Relaxed structures from a DFT study of an O vacancy near the interface of SiO2 on Si(110)

They can include metastable forms and reference structures, such as a clean host or a free molecule. Learned potentials proposed many of the starting structures, and made any amorphous part.

A periodic cell (H6O72Si152, charge +1, net moment 1 μB), relaxed in r2SCAN:
230
Lattice="10.8886 0 0 0 11.5491 0 -0.1241 0.8352 31.0585" pbc="T T T"
Si 1.525 4.098 0.529
Si 1.502 0.326 0.605
Si 7.948 2.15 0.617
Si 7.979 6.087 0.62
Si 2.879 6.038 0.682
Si 1.455 7.901 0.665
Si 2.736 9.875 0.689
Si 6.657 0.192 0.789
Si 2.92 2.202 0.762
Si 6.695 4.133 0.831
Si 8.099 9.89 0.807
Si 6.684 8.027 0.858
Si 9.512 2.198 2.431
Si 0.04 4.11 2.431
Si 9.531 6.043 2.441
Si 0.024 0.29 2.493
Si 0.01 7.957 2.547
Si 9.545 9.907 2.64
Si 5.374 0.234 2.733
Si 4.079 6.037 2.7
Si 3.996 9.887 2.683
Si 4.073 2.201 2.779
Si 5.421 4.114 2.768
Si 5.386 7.988 2.778
Si 8.194 2.187 4.443
Si 8.199 6.038 4.448
Si 1.302 0.281 4.503
Si 1.296 4.122 4.467
Si 1.306 7.963 4.528
Si 6.82 0.269 4.566
Si 2.656 2.196 4.61
Si 6.843 4.122 4.593
Si 2.664 6.033 4.557
Si 6.832 7.97 4.6
Si 2.65 9.891 4.578
Si 8.189 9.893 4.569
Si 9.502 2.195 6.414
Si 10.859 4.115 6.419
Si 9.502 6.049 6.423
Si -0.024 0.267 6.454
Si 5.432 0.269 6.474
Si 4.061 2.202 6.493
Si 5.441 4.115 6.486
Si 4.06 6.041 6.463
Si -0.024 7.96 6.471
Si 5.432 7.961 6.494
Si 4.059 9.897 6.472
Si 9.511 9.897 6.5
Si 1.344 0.274 8.381
Si 6.774 0.272 8.402
Si 2.707 2.194 8.409
Si 8.142 2.188 8.351
Si 1.335 4.123 8.355
Si 6.779 4.122 8.411
Si 2.709 6.037 8.387
Si 8.141 6.042 8.358
Si 1.345 7.97 8.394
Si 6.772 7.971 8.425
Si 2.711 9.889 8.407
Si 8.139 9.888 8.409
Si 4.054 2.198 10.335
Si 9.501 2.195 10.278
Si -0.026 4.118 10.282
Si 5.421 4.116 10.333
Si 4.056 6.048 10.319
Si 9.5 6.052 10.285
Si -0.015 7.965 10.324
Si 4.053 9.895 10.348
Si 9.506 9.894 10.324
Si -0.019 11.812 10.309
Si 5.418 11.813 10.329
Si 5.422 7.966 10.354
Si 2.681 2.189 12.245
Si 8.14 2.187 12.203
Si 1.326 4.129 12.214
Si 6.782 4.124 12.249
Si 2.696 6.045 12.235
Si 8.144 6.047 12.213
Si 8.156 9.889 12.25
Si 1.326 11.814 12.248
Si 6.782 11.81 12.244
Si 1.33 7.974 12.269
Si 6.78 7.982 12.284
Si 2.698 9.891 12.281
Si 4.062 2.18 14.144
Si 9.512 2.189 14.107
Si -0.032 4.115 14.136
Si 4.077 6.065 14.142
Si 9.493 6.057 14.137
Si 5.408 4.106 14.166
Si -0.026 7.97 14.206
Si 5.413 7.987 14.217
Si 4.031 9.901 14.238
Si 9.492 9.89 14.189
Si -0.026 11.81 14.18
Si 5.415 11.814 14.164
Si 8.203 2.193 16.038
Si 1.447 4.101 15.97
Si 8.067 6.045 16.004
Si 2.704 6.059 16.033
Si 2.762 2.157 16.087
Si 6.774 4.091 16.076
Si 8.074 9.902 16.074
Si 1.313 11.843 16.125
Si 6.773 11.851 16.079
Si 1.29 7.965 16.175
Si 6.7 7.987 16.199
Si 2.662 9.894 16.191
Si 9.491 5.935 17.832
Si 9.623 2.323 17.942
Si 0.165 4.187 17.877
Si 4.106 2.177 18.034
Si 5.438 4.108 18.032
Si 4.015 5.986 17.97
Si 10.673 7.958 18.027
Si 9.404 9.957 17.986
Si 5.447 11.793 18.028
Si -0.058 11.815 18.067
Si 5.274 7.935 18.156
Si 3.978 9.969 18.181
O 8.556 2.751 19.126
O 8.578 5.505 19.144
H 3.195 2.182 19.218
O 0.994 4.334 19.308
O 3.062 5.972 19.308
O 6.35 4.137 19.412
O 8.517 10.079 19.375
O 0.853 11.605 19.423
O 6.422 11.704 19.35
O 6.087 7.658 19.577
O 3.109 10.264 19.563
Si 7.937 4.129 19.725
Si 1.896 5.336 20.22
Si 0.265 7.917 20.317
Si 7.412 10.831 20.284
Si 1.755 10.654 20.383
O 1.018 6.559 20.809
O 1.03 9.268 20.795
H 9.82 7.935 20.944
Si 6.087 8.156 21.112
O 6.624 9.685 21.11
O 8.288 4.088 21.274
O 8.07 11.86 21.337
O 2.528 4.519 21.444
O 4.599 8.18 21.768
O 1.95 11.45 21.764
O 6.963 7.161 22.061
O 3.107 2.107 22.349
O 4.975 3.974 22.363
Si 3.377 3.694 22.515
Si 8.745 4.578 22.726
Si 7.709 0.82 22.833
O 6.608 1.993 22.835
O 9.191 6.142 22.772
Si 2.115 0.987 22.954
O 9.999 3.711 23.229
Si 8.096 7.246 23.236
O 0.735 1.676 23.446
Si 6.095 3.41 23.406
Si 4.427 8.327 23.375
O 8.412 8.843 23.358
O 9.061 1.271 23.564
O 7.393 4.357 23.61
O 7.053 11.158 23.647
O 3.209 9.304 23.742
Si 10.236 2.29 23.971
O 2.94 4.063 24.039
O 4.08 6.87 24.007
O 5.816 8.911 23.987
H 0.426 9.613 24.08
Si 7.24 9.662 24.17
O 2.741 11.793 24.25
O 5.343 3.3 24.847
O 7.809 6.849 24.802
Si 2.459 10.286 24.792
O 0.871 9.971 24.85
Si 3.885 3.822 25.342
O 10.146 2.547 25.574
Si 3.609 6.73 25.557
O 2.027 7.059 25.709
O 7.662 9.732 25.721
O 10.281 7.11 25.853
Si 8.796 6.475 26.036
O 9.013 4.874 26.09
O 3.973 5.252 26.106
O 3.234 2.702 26.291
O 3.023 10.092 26.301
O 4.447 7.856 26.352
Si 9.468 3.46 26.726
Si 0.765 7.122 26.713
H 7.126 12.043 26.678
Si 7.018 10.606 26.927
Si 4.174 9.274 27.087
O 5.474 10.207 27.103
O 8.158 2.792 27.417
O 8.159 7.059 27.41
O 1.348 1.349 27.594
O 0.791 8.437 27.638
Si 2.632 2.32 27.726
O 0.889 5.878 27.73
O 10.488 3.667 27.968
O 7.803 10.19 28.285
O 9.884 11.892 28.374
O 2.178 3.684 28.485
O 3.732 1.524 28.616
Si 0.803 4.535 28.595
O 3.851 8.852 28.623
O 7.431 4.965 28.719
Si 7.479 3.364 28.77
Si 7.438 6.565 28.765
Si 0.56 12.12 28.764
O 5.947 2.871 28.858
O 5.919 7.123 28.864
Si 0.3 9.286 28.908
Si 9.222 10.499 28.972
O 1.227 10.646 28.977
Si 4.763 7.966 29.63
Si 4.818 2.07 29.676
O 8.329 2.916 30.092
O 8.312 7.032 30.071
O 0.647 1.355 30.189
O 0.555 4.879 30.163
O 0.511 8.483 30.309
O 3.776 6.964 30.44
O 5.552 0.887 30.507
H 3.575 10.717 30.624
O 8.973 10.73 30.562
O 4.03 3.03 30.717
O 5.505 8.975 30.653
H 5.606 5.018 30.764

A periodic cell (H6O72Si152, charge +2), relaxed in r2SCAN:
230
Lattice="10.8886 0 0 0 11.5491 0 -0.1241 0.8352 31.0585" pbc="T T T"
Si 1.439 4.027 0.544
Si 1.522 0.277 0.597
Si 7.952 6.092 0.633
Si 2.895 2.195 0.736
Si 1.58 7.875 0.733
Si 8.021 9.974 0.742
Si 2.84 5.923 0.798
Si 6.656 8.041 0.776
Si 2.801 9.874 0.809
Si 6.557 0.226 0.86
Si 6.679 4.143 0.862
Si 7.827 2.156 1.089
Si 9.505 6.028 2.447
Si 0.036 0.248 2.494
Si 0.016 4.111 2.472
Si 10.866 7.949 2.483
Si 9.561 2.173 2.613
Si 9.51 9.895 2.568
Si 4.125 5.991 2.735
Si 5.415 7.973 2.75
Si 5.334 0.263 2.83
Si 4.016 2.191 2.782
Si 5.429 4.05 2.839
Si 4.039 9.868 2.777
Si 1.299 0.252 4.524
Si 1.295 4.121 4.498
Si 8.202 6.031 4.472
Si 1.298 7.948 4.49
Si 8.194 9.877 4.545
Si 6.829 0.249 4.618
Si 2.626 2.188 4.632
Si 8.186 2.168 4.59
Si 6.862 4.103 4.646
Si 2.673 6.026 4.574
Si 6.84 7.951 4.595
Si 2.641 9.873 4.625
Si 9.509 6.036 6.443
Si -0.014 0.245 6.483
Si 5.423 0.253 6.51
Si 4.063 2.186 6.502
Si 9.54 2.176 6.507
Si -0.022 4.119 6.457
Si 5.431 4.11 6.518
Si 4.064 6.036 6.484
Si -0.016 7.947 6.46
Si 5.437 7.955 6.497
Si 4.06 9.874 6.509
Si 9.518 9.876 6.486
Si 1.364 0.253 8.402
Si 6.786 0.255 8.426
Si 2.712 2.186 8.423
Si 8.139 2.183 8.407
Si 1.355 4.113 8.379
Si 6.787 4.112 8.433
Si 2.716 6.037 8.411
Si 8.141 6.039 8.373
Si 1.354 7.957 8.393
Si 6.781 7.959 8.431
Si 2.718 9.876 8.44
Si 8.146 9.877 8.405
Si 4.07 2.185 10.344
Si 9.52 2.184 10.316
Si -0.017 4.116 10.299
Si 4.073 6.04 10.334
Si 9.513 6.042 10.29
Si -0.009 7.96 10.324
Si 9.52 9.882 10.319
Si -0.011 11.806 10.322
Si 5.427 11.807 10.348
Si 5.427 4.112 10.352
Si 5.433 7.963 10.367
Si 4.071 9.881 10.368
Si 2.691 2.187 12.25
Si 8.151 2.185 12.235
Si 1.344 4.122 12.225
Si 2.708 6.045 12.246
Si 8.156 6.044 12.217
Si 8.169 9.886 12.246
Si 6.8 4.116 12.259
Si 1.347 7.968 12.267
Si 6.8 7.974 12.291
Si 2.708 9.889 12.292
Si 1.342 11.806 12.258
Si 6.802 11.802 12.254
Si 4.08 2.175 14.143
Si 9.531 2.187 14.137
Si -0.015 4.116 14.146
Si 4.097 6.063 14.146
Si 9.516 6.052 14.13
Si 5.42 4.106 14.169
Si -0.01 7.971 14.203
Si 5.43 7.988 14.227
Si 4.051 9.898 14.239
Si 9.512 9.886 14.18
Si -0.013 11.81 14.187
Si 5.43 11.816 14.167
Si 1.469 4.103 15.975
Si 8.089 6.047 15.992
Si 2.725 6.064 16.035
Si 2.776 2.159 16.083
Si 8.215 2.199 16.07
Si 6.791 4.095 16.076
Si 8.094 9.905 16.062
Si 1.329 11.845 16.131
Si 6.793 11.85 16.079
Si 1.317 7.966 16.167
Si 6.73 7.985 16.205
Si 2.681 9.898 16.187
Si 9.518 5.944 17.811
Si 0.185 4.192 17.878
Si 4.122 2.18 18.028
Si 9.638 2.338 17.978
Si 5.45 4.113 18.024
Si 4.037 5.996 17.971
Si 10.699 7.964 18.017
Si 9.429 9.957 17.968
Si 5.464 11.8 18.022
Si -0.045 11.823 18.074
Si 5.304 7.938 18.165
Si 4.008 9.966 18.166
O 8.579 5.544 19.116
H 3.212 2.186 19.213
O 8.618 2.792 19.202
O 1.019 4.338 19.311
O 3.079 5.999 19.311
O 8.518 10.054 19.349
O 6.446 11.726 19.348
O 6.367 4.138 19.403
O 0.874 11.604 19.429
O 6.081 7.676 19.621
O 3.132 10.239 19.552
Si 7.95 4.178 19.723
Si 1.914 5.351 20.211
Si 0.277 7.917 20.308
Si 7.445 10.843 20.255
Si 1.78 10.636 20.361
O 1.025 6.559 20.816
O 1.044 9.266 20.799
H 9.833 7.937 20.944
Si 6.104 8.212 21.134
O 6.657 9.729 21.129
O 8.246 4.241 21.287
O 8.147 11.858 21.301
O 2.562 4.545 21.443
O 2.012 11.427 21.75
O 4.628 8.262 21.827
O 6.972 7.251 22.134
O 3.188 2.11 22.276
O 5.025 4.017 22.361
Si 3.431 3.7 22.472
O 6.694 2.043 22.739
Si 8.759 4.65 22.736
Si 7.767 0.846 22.773
Si 2.179 1.008 22.881
O 9.198 6.216 22.877
O 10.026 3.746 23.15
Si 8.091 7.323 23.31
O 0.796 1.709 23.357
Si 6.155 3.42 23.372
Si 4.442 8.373 23.423
O 9.119 1.283 23.525
O 8.397 8.919 23.516
O 7.06 11.226 23.615
O 7.436 4.373 23.658
O 3.181 9.292 23.811
Si 10.295 2.323 23.873
O 2.983 4.005 24.016
O 4.123 6.893 24.029
O 5.774 9.005 24.128
O 2.797 11.843 24.213
Si 7.208 9.775 24.252
H 0.372 9.875 24.322
O 5.392 3.216 24.805
Si 2.521 10.37 24.811
O 7.765 6.91 24.868
O 0.956 10.063 25.06
Si 3.94 3.735 25.299
O 10.242 2.585 25.486
Si 3.537 6.598 25.503
O 1.919 6.754 25.569
O 7.531 9.995 25.834
O 9.194 4.952 25.959
O 10.199 7.301 26.024
O 4.027 5.168 26.066
Si 8.773 6.505 26.062
H 5.881 11.914 26.208
O 3.303 2.635 26.283
O 3.226 10.214 26.298
O 4.206 7.72 26.475
Si 9.48 3.495 26.573
Si 0.769 7.048 26.668
Si 6.617 10.838 26.877
O 8.03 2.891 27.035
Si 4.136 9.175 27.101
O 7.994 6.831 27.443
O 1.349 1.31 27.509
O 1.21 8.375 27.492
O 5.545 9.774 27.526
Si 2.604 2.301 27.678
O 0.752 5.87 27.767
O 10.359 3.623 27.946
O 7.445 11.43 28.116
O 9.996 11.857 28.283
O 2.083 3.668 28.388
Si 7.401 3.137 28.509
Si 0.694 4.483 28.575
O 3.633 1.501 28.659
O 5.823 2.842 28.667
O 3.504 8.758 28.692
Si 0.658 12.005 28.686
Si 7.357 6.325 28.819
Si 1.723 9.05 28.824
O 1.505 10.623 28.784
O 7.533 4.706 28.915
O 5.785 6.877 28.897
Si 8.595 12.017 29.064
O 8.209 2.036 29.45
Si 4.75 2.123 29.64
Si 4.686 7.777 29.679
O 8.217 6.924 30.066
O 0.692 1.162 30.151
O 0.488 4.793 30.159
O 1.078 8.457 30.156
O 8.726 11.118 30.403
O 5.516 1.012 30.539
O 3.66 6.845 30.467
O 5.438 8.881 30.559
O 3.979 3.126 30.653
H 3.616 10.687 30.716
H 5.597 4.897 30.798

A periodic cell (H6O72Si152), relaxed in r2SCAN:
230
Lattice="10.8886 0 0 0 11.5491 0 -0.1241 0.8352 31.0585" pbc="T T T"
Si 1.528 4.098 0.541
Si 1.504 0.324 0.617
Si 7.947 2.152 0.629
Si 7.979 6.088 0.63
Si 2.878 6.041 0.692
Si 1.457 7.9 0.676
Si 2.735 9.876 0.701
Si 6.66 0.191 0.798
Si 2.917 2.203 0.773
Si 6.696 4.131 0.839
Si 8.096 9.891 0.818
Si 6.686 8.024 0.867
Si 9.515 2.195 2.44
Si 0.039 4.112 2.439
Si 9.533 6.04 2.448
Si 0.022 0.292 2.501
Si 0.007 7.959 2.554
Si 9.547 9.905 2.647
Si 5.374 0.237 2.74
Si 4.081 6.033 2.707
Si 4 9.885 2.692
Si 4.076 2.198 2.785
Si 5.42 4.117 2.776
Si 5.384 7.99 2.782
Si 1.305 0.278 4.511
Si 8.194 2.19 4.453
Si 1.3 4.119 4.476
Si 8.198 6.04 4.455
Si 1.309 7.96 4.533
Si 6.825 0.266 4.572
Si 2.654 2.199 4.614
Si 6.847 4.117 4.597
Si 2.662 6.037 4.562
Si 6.835 7.967 4.602
Si 2.647 9.895 4.582
Si 8.188 9.896 4.575
Si 9.506 2.19 6.421
Si 10.858 4.119 6.426
Si 9.506 6.045 6.427
Si -0.025 0.271 6.459
Si 5.431 0.272 6.476
Si 4.065 2.199 6.496
Si 5.441 4.118 6.488
Si 4.064 6.037 6.464
Si -0.024 7.963 6.474
Si 5.431 7.964 6.494
Si 4.063 9.893 6.473
Si 9.515 9.892 6.503
Si 1.35 0.268 8.382
Si 6.778 0.268 8.403
Si 2.707 2.196 8.41
Si 8.14 2.193 8.354
Si 1.341 4.118 8.357
Si 6.782 4.118 8.412
Si 2.71 6.04 8.389
Si 8.139 6.046 8.36
Si 1.351 7.964 8.393
Si 6.776 7.967 8.424
Si 2.712 9.891 8.407
Si 8.137 9.892 8.409
Si 4.058 2.193 10.334
Si 9.506 2.19 10.276
Si -0.026 4.121 10.281
Si 5.42 4.118 10.332
Si 4.061 6.043 10.317
Si 9.504 6.048 10.282
Si -0.014 7.967 10.32
Si 4.059 9.89 10.345
Si 9.512 9.889 10.319
Si -0.019 11.815 10.306
Si 5.418 11.816 10.327
Si 5.422 7.968 10.352
Si 2.68 2.192 12.241
Si 8.141 2.187 12.2
Si 1.329 4.125 12.212
Si 6.788 4.119 12.245
Si 2.697 6.046 12.232
Si 8.146 6.048 12.211
Si 8.158 9.89 12.244
Si 1.33 11.809 12.243
Si 6.787 11.804 12.239
Si 1.335 7.97 12.264
Si 6.786 7.977 12.279
Si 2.699 9.893 12.276
Si 4.066 2.175 14.137
Si 9.516 2.184 14.103
Si -0.03 4.115 14.133
Si 4.081 6.061 14.137
Si 9.497 6.052 14.133
Si 5.41 4.106 14.16
Si -0.024 7.97 14.2
Si 5.415 7.988 14.211
Si 4.035 9.897 14.229
Si 9.496 9.885 14.182
Si -0.025 11.809 14.173
Si 5.417 11.815 14.156
Si 8.205 2.191 16.034
Si 1.451 4.096 15.966
Si 8.07 6.045 16.002
Si 2.707 6.057 16.028
Si 2.765 2.155 16.08
Si 6.779 4.087 16.069
Si 8.076 9.901 16.068
Si 1.317 11.839 16.119
Si 6.776 11.847 16.073
Si 1.295 7.961 16.167
Si 6.703 7.983 16.193
Si 2.666 9.891 16.184
Si 9.494 5.93 17.828
Si 9.626 2.319 17.935
Si 0.167 4.184 17.869
Si 4.11 2.175 18.028
Si 5.444 4.105 18.022
Si 4.019 5.981 17.963
Si 10.675 7.956 18.019
Si 9.407 9.954 17.978
Si 5.448 11.79 18.02
Si 5.276 7.933 18.148
Si -0.056 11.812 18.058
Si 3.98 9.966 18.173
O 8.566 2.746 19.13
O 8.587 5.501 19.148
H 3.203 2.183 19.215
O 0.994 4.33 19.306
O 3.072 5.962 19.309
O 6.355 4.132 19.407
O 8.523 10.079 19.373
O 0.85 11.602 19.422
O 6.419 11.699 19.35
O 6.087 7.654 19.576
O 3.112 10.263 19.562
Si 7.942 4.124 19.719
Si 1.898 5.332 20.212
Si 0.269 7.914 20.304
Si 7.413 10.828 20.277
Si 1.755 10.65 20.376
O 1.024 6.557 20.803
O 1.033 9.264 20.794
H 9.827 7.93 20.941
Si 6.09 8.153 21.108
O 6.632 9.681 21.111
O 8.281 4.082 21.273
O 8.068 11.857 21.337
O 2.522 4.517 21.445
O 4.604 8.179 21.77
O 1.948 11.446 21.762
O 6.963 7.157 22.062
O 3.102 2.104 22.351
O 4.971 3.969 22.363
Si 3.372 3.691 22.514
Si 8.74 4.572 22.722
Si 7.705 0.814 22.83
O 6.603 1.986 22.838
O 9.19 6.135 22.773
Si 2.11 0.982 22.951
O 9.993 3.705 23.229
Si 8.096 7.24 23.237
O 0.73 1.67 23.448
Si 6.091 3.406 23.406
Si 4.432 8.324 23.376
O 8.415 8.838 23.359
O 9.055 1.266 23.566
O 7.389 4.352 23.61
O 7.05 11.152 23.645
O 3.216 9.303 23.743
Si 10.231 2.285 23.973
O 2.937 4.06 24.038
O 4.078 6.868 24.008
O 5.82 8.903 23.993
H 0.444 9.574 24.081
Si 7.244 9.658 24.17
O 2.738 11.79 24.249
O 5.338 3.298 24.847
O 7.809 6.845 24.803
O 0.874 9.967 24.842
Si 2.463 10.283 24.792
Si 3.88 3.818 25.343
O 10.141 2.545 25.576
Si 3.605 6.729 25.558
O 2.023 7.058 25.709
O 7.671 9.732 25.72
O 10.279 7.108 25.856
Si 8.794 6.472 26.042
O 9.013 4.871 26.092
O 3.968 5.249 26.105
O 3.229 2.699 26.291
O 3.026 10.091 26.301
O 4.444 7.854 26.351
Si 9.466 3.458 26.732
Si 0.762 7.121 26.718
H 7.13 12.04 26.676
Si 7.024 10.604 26.927
Si 4.177 9.272 27.089
O 5.479 10.202 27.09
O 8.157 2.79 27.423
O 8.155 7.057 27.413
O 1.347 1.349 27.598
O 0.789 8.437 27.639
Si 2.631 2.318 27.731
O 0.888 5.875 27.73
O 10.489 3.668 27.97
O 7.807 10.189 28.283
O 9.885 11.891 28.38
O 2.179 3.686 28.481
O 3.735 1.524 28.615
Si 0.804 4.535 28.603
O 3.857 8.853 28.624
O 7.429 4.963 28.71
Si 7.476 3.362 28.778
Si 7.436 6.563 28.772
Si 0.561 12.119 28.772
O 5.943 2.871 28.859
O 5.917 7.122 28.863
Si 0.301 9.286 28.915
Si 9.223 10.498 28.981
O 1.23 10.645 28.97
Si 4.765 7.967 29.639
Si 4.816 2.071 29.684
O 8.327 2.917 30.096
O 8.312 7.026 30.074
O 0.652 1.353 30.193
O 0.559 4.88 30.166
O 0.517 8.485 30.312
O 3.775 6.967 30.443
O 5.554 0.89 30.511
H 3.569 10.712 30.631
O 8.967 10.726 30.566
O 4.021 3.03 30.716
O 5.513 8.977 30.652
H 5.61 5.022 30.769

A periodic cell (H6O72Si152), relaxed in r2SCAN:
230
Lattice="10.8886 0 0 0 11.5491 0 -0.1241 0.8352 31.0585" pbc="T T T"
Si 1.527 4.103 0.543
Si 1.499 0.33 0.616
Si 7.944 2.162 0.624
Si 7.976 6.096 0.629
Si 2.875 6.047 0.688
Si 1.452 7.905 0.677
Si 2.73 9.882 0.698
Si 6.657 0.2 0.797
Si 2.915 2.207 0.771
Si 6.693 4.139 0.837
Si 8.092 9.899 0.819
Si 6.683 8.033 0.866
Si 9.511 2.203 2.437
Si 0.035 4.12 2.44
Si 9.529 6.048 2.447
Si 0.018 0.3 2.5
Si 0.004 7.967 2.555
Si 9.543 9.912 2.646
Si 5.37 0.245 2.738
Si 4.077 6.041 2.705
Si 3.996 9.893 2.689
Si 4.072 2.206 2.784
Si 5.416 4.125 2.773
Si 5.38 7.997 2.781
Si 8.189 2.199 4.45
Si 1.301 0.287 4.51
Si 1.295 4.127 4.476
Si 8.193 6.048 4.454
Si 1.306 7.969 4.534
Si 6.821 0.274 4.57
Si 2.65 2.208 4.613
Si 6.842 4.126 4.595
Si 2.658 6.045 4.561
Si 6.83 7.975 4.601
Si 2.644 9.903 4.58
Si 8.183 9.904 4.574
Si 9.501 2.199 6.419
Si 10.853 4.128 6.425
Si 9.501 6.054 6.426
Si 5.426 0.281 6.474
Si 10.859 0.28 6.457
Si 4.061 2.208 6.494
Si 5.436 4.127 6.487
Si 4.06 6.046 6.462
Si 5.427 7.973 6.493
Si 10.859 7.973 6.473
Si 4.058 9.902 6.472
Si 9.511 9.902 6.502
Si 1.345 0.278 8.38
Si 6.773 0.277 8.402
Si 2.702 2.205 8.408
Si 8.135 2.202 8.352
Si 1.336 4.127 8.356
Si 6.778 4.128 8.41
Si 2.705 6.049 8.387
Si 8.134 6.055 8.359
Si 1.346 7.974 8.392
Si 6.771 7.976 8.422
Si 2.707 9.901 8.405
Si 8.133 9.901 8.408
Si 4.053 2.203 10.332
Si 9.501 2.199 10.275
Si -0.031 4.13 10.28
Si 5.416 4.128 10.331
Si 4.057 6.053 10.316
Si 9.499 6.057 10.281
Si -0.019 7.976 10.319
Si 4.054 9.899 10.343
Si 9.507 9.898 10.318
Si -0.024 11.824 10.304
Si 5.413 11.825 10.325
Si 5.417 7.978 10.351
Si 2.675 2.2 12.239
Si 8.136 2.196 12.198
Si 1.325 4.134 12.21
Si 6.782 4.128 12.243
Si 2.693 6.055 12.231
Si 8.141 6.057 12.211
Si 8.153 9.899 12.243
Si 1.325 11.818 12.241
Si 6.782 11.813 12.237
Si 1.33 7.979 12.263
Si 6.781 7.986 12.278
Si 2.694 9.902 12.274
Si 4.062 2.183 14.135
Si 9.513 2.193 14.1
Si -0.034 4.124 14.131
Si 4.076 6.07 14.136
Si 9.493 6.06 14.132
Si 5.405 4.114 14.158
Si -0.028 7.978 14.199
Si 5.411 7.996 14.211
Si 4.031 9.905 14.227
Si 9.492 9.893 14.181
Si -0.029 11.817 14.171
Si 5.413 11.823 14.155
Si 8.203 2.2 16.031
Si 1.447 4.104 15.964
Si 2.702 6.064 16.027
Si 8.066 6.051 16.001
Si 2.76 2.163 16.077
Si 6.775 4.094 16.067
Si 8.073 9.909 16.068
Si 1.312 11.847 16.117
Si 6.775 11.855 16.069
Si 1.289 7.968 16.167
Si 6.701 7.991 16.192
Si 2.66 9.898 16.181
Si 9.489 5.936 17.828
Si 9.624 2.325 17.934
Si 0.163 4.191 17.868
Si 4.107 2.181 18.023
Si 5.439 4.111 18.02
Si 4.015 5.988 17.962
Si 10.669 7.961 18.021
Si 9.403 9.961 17.98
Si 5.448 11.798 18.014
Si 5.27 7.94 18.146
Si -0.057 11.818 18.058
Si 3.98 9.976 18.165
O 8.563 2.751 19.128
O 8.583 5.506 19.149
H 3.201 2.188 19.212
O 0.992 4.337 19.304
O 3.068 5.97 19.308
O 6.414 11.703 19.348
O 6.351 4.137 19.404
O 8.517 10.086 19.374
O 0.853 11.612 19.418
O 6.075 7.661 19.578
O 3.121 10.282 19.554
Si 7.937 4.128 19.718
Si 1.893 5.34 20.211
Si 0.269 7.924 20.306
Si 7.407 10.835 20.277
Si 1.762 10.661 20.371
O 1.017 6.563 20.803
O 1.049 9.269 20.774
H 9.831 7.951 20.949
Si 6.079 8.162 21.109
O 6.626 9.687 21.112
O 8.273 4.085 21.273
O 8.056 11.867 21.336
O 2.518 4.527 21.444
O 4.593 8.192 21.773
O 1.964 11.459 21.752
O 6.946 7.161 22.065
O 3.098 2.115 22.353
O 4.964 3.982 22.367
Si 3.365 3.7 22.514
Si 8.734 4.577 22.721
Si 7.696 0.823 22.831
O 6.59 1.993 22.841
O 9.179 6.141 22.768
Si 2.104 0.988 22.946
O 9.989 3.716 23.23
Si 8.085 7.245 23.234
O 0.724 1.681 23.437
Si 6.083 3.414 23.408
Si 4.42 8.334 23.379
O 8.401 8.841 23.358
O 9.043 1.283 23.566
O 7.385 4.357 23.612
O 7.043 11.159 23.646
O 3.199 9.303 23.755
Si 10.227 2.292 23.968
O 2.928 4.071 24.039
O 4.067 6.875 24.009
O 5.808 8.913 23.996
Si 7.235 9.665 24.168
O 2.738 11.811 24.253
H 0.447 9.251 24.603
O 0.842 10.115 24.728
O 7.81 6.849 24.804
Si 2.448 10.306 24.784
O 5.331 3.313 24.851
Si 3.87 3.827 25.343
O 10.141 2.551 25.573
Si 3.598 6.738 25.559
O 2.013 7.08 25.715
O 7.664 9.737 25.718
O 10.283 7.129 25.855
Si 8.795 6.482 26.041
O 9.031 4.885 26.096
O 3.947 5.258 26.109
O 3.223 2.705 26.291
O 3.013 10.085 26.293
O 4.442 7.857 26.354
Si 9.467 3.462 26.73
Si 0.759 7.113 26.736
H 7.122 12.049 26.667
Si 7.016 10.613 26.922
Si 4.171 9.279 27.084
O 5.47 10.214 27.085
O 8.151 2.803 27.416
O 8.161 7.067 27.413
O 1.346 1.349 27.596
O 0.776 8.439 27.643
Si 2.63 2.318 27.73
O 0.884 5.866 27.736
O 10.487 3.66 27.973
O 7.798 10.202 28.28
O 9.88 11.897 28.376
O 2.177 3.682 28.488
O 3.736 1.524 28.612
Si 0.799 4.524 28.612
O 3.853 8.862 28.62
O 7.423 4.974 28.704
Si 7.471 3.372 28.773
Si 7.434 6.573 28.77
Si 0.556 12.123 28.771
O 5.939 2.88 28.854
O 5.916 7.135 28.859
Si 0.289 9.291 28.92
Si 9.213 10.508 28.979
O 1.221 10.648 28.971
Si 4.762 7.977 29.636
Si 4.815 2.076 29.681
O 8.322 2.926 30.091
O 8.309 7.033 30.073
O 0.647 1.359 30.191
O 0.552 4.878 30.171
O 0.505 8.489 30.315
O 3.771 6.976 30.438
O 5.556 0.896 30.507
H 3.563 10.716 30.628
O 8.96 10.736 30.564
O 4.019 3.033 30.714
O 5.508 8.986 30.651
H 5.609 5.03 30.765
